Relaxed structures: Li2TeCl6

One point defect at a time was put into Li2TeCl6: Li vacancy; Cl vacancy. The perfect cell has 27 atoms. Its lattice was held, and the atoms relaxed.

Li2TeCl6 (P-31m), relaxed in r2SCAN+D3(BJ):
{"group": "P-31m", "cell": {"a": 6.382, "c": 5.885}, "sites": [["Cl", "6k", 0, 0.3334, 0.2408], ["Li", "2c", "1/3", "2/3", 0], ["Te", "1a", 0, 0, 0]]}

A neutral Li vacancy in Li2TeCl6 (P-31m), 27-atom cell, relaxed in r2SCAN+D3(BJ):
{"group": "R32", "cell": {"a": 11.053, "c": 17.654}, "sites": [["Cl", "18f", 0.1043, 0.5565, 0.0864], ["Cl", "18f", 0.1083, 0.5556, 0.7526], ["Cl", "18f", 0.1104, 0.2221, 0.7536], ["Li", "6c", 0, 0, 0.1708], ["Li", "9e", 0, 0.3351, 0.5], ["Te", "9e", 0, 0.6724, 0.5]]}

A neutral Li vacancy in Li2TeCl6 (P-31m), 27-atom cell, relaxed in rVV10:
{"group": "R32", "cell": {"a": 11.14, "c": 17.473}, "sites": [["Cl", "18f", 0.1064, 0.5546, 0.0844], ["Cl", "18f", 0.1093, 0.2213, 0.7519], ["Cl", "18f", 0.1095, 0.554, 0.7509], ["Li", "6c", 0, 0, 0.1712], ["Li", "9e", 0, 0.3356, 0.5], ["Te", "9e", 0, 0.6739, 0.5]]}

A neutral Cl vacancy in Li2TeCl6 (P-31m), 27-atom cell, spin-polarized, relaxed in r2SCAN+D3(BJ):
26
Lattice="6.3816 0 5.8847 -3.1908 5.5267 5.8847 -3.1908 -5.5267 5.8847" pbc="T T T"
Te 0.12 0 0.195
Cl 1.07 -1.778 4.393
Cl 4.164 0 4.437
Cl 1.07 1.778 4.393
Cl -2.17 0 4.511
Cl -2.091 -3.703 4.567
Cl -2.091 3.703 4.567
Te -0.005 0 5.892
Cl -1.039 -1.863 7.308
Cl 2.094 0 7.304
Cl -1.039 1.863 7.308
Cl 1.051 -1.833 10.372
Cl -2.247 0 10.441
Cl 1.051 1.833 10.372
Li -3.099 -2.007 11.58
Li -3.099 2.007 11.58
Li 0.077 -3.77 11.679
Li 0.077 3.77 11.679
Li 3.167 -1.874 11.772
Te -0.025 0 11.81
Li 3.167 1.874 11.772
Cl 2.1 -3.68 13.222
Cl -1.115 -1.854 13.169
Cl 2.063 0 13.225
Cl -1.115 1.854 13.169
Cl 2.1 3.68 13.222

A neutral Cl vacancy in Li2TeCl6 (P-31m), 27-atom cell, spin-polarized, relaxed in rVV10:
26
Lattice="6.4316 0 5.8244 -3.2158 5.5699 5.8244 -3.2158 -5.5699 5.8244" pbc="T T T"
Te 0.103 0 0.176
Cl 1.089 -1.808 4.312
Cl 4.149 0 4.34
Cl 1.089 1.808 4.312
Cl -2.204 0 4.441
Cl -2.087 -3.707 4.49
Cl -2.087 3.707 4.49
Te -0.003 0 5.839
Cl -1.055 -1.893 7.272
Cl 2.137 0 7.265
Cl -1.055 1.893 7.272
Cl 1.069 -1.86 10.241
Cl 1.069 1.86 10.241
Cl -2.276 0 10.316
Li -3.12 -2.022 11.454
Li -3.12 2.022 11.454
Li 0.075 -3.797 11.554
Li 0.075 3.797 11.554
Li 3.194 -1.888 11.656
Te -0.02 0 11.705
Li 3.194 1.888 11.656
Cl 2.105 -3.689 13.115
Cl -1.137 -1.892 13.071
Cl 2.113 0 13.132
Cl -1.137 1.892 13.071
Cl 2.105 3.689 13.115
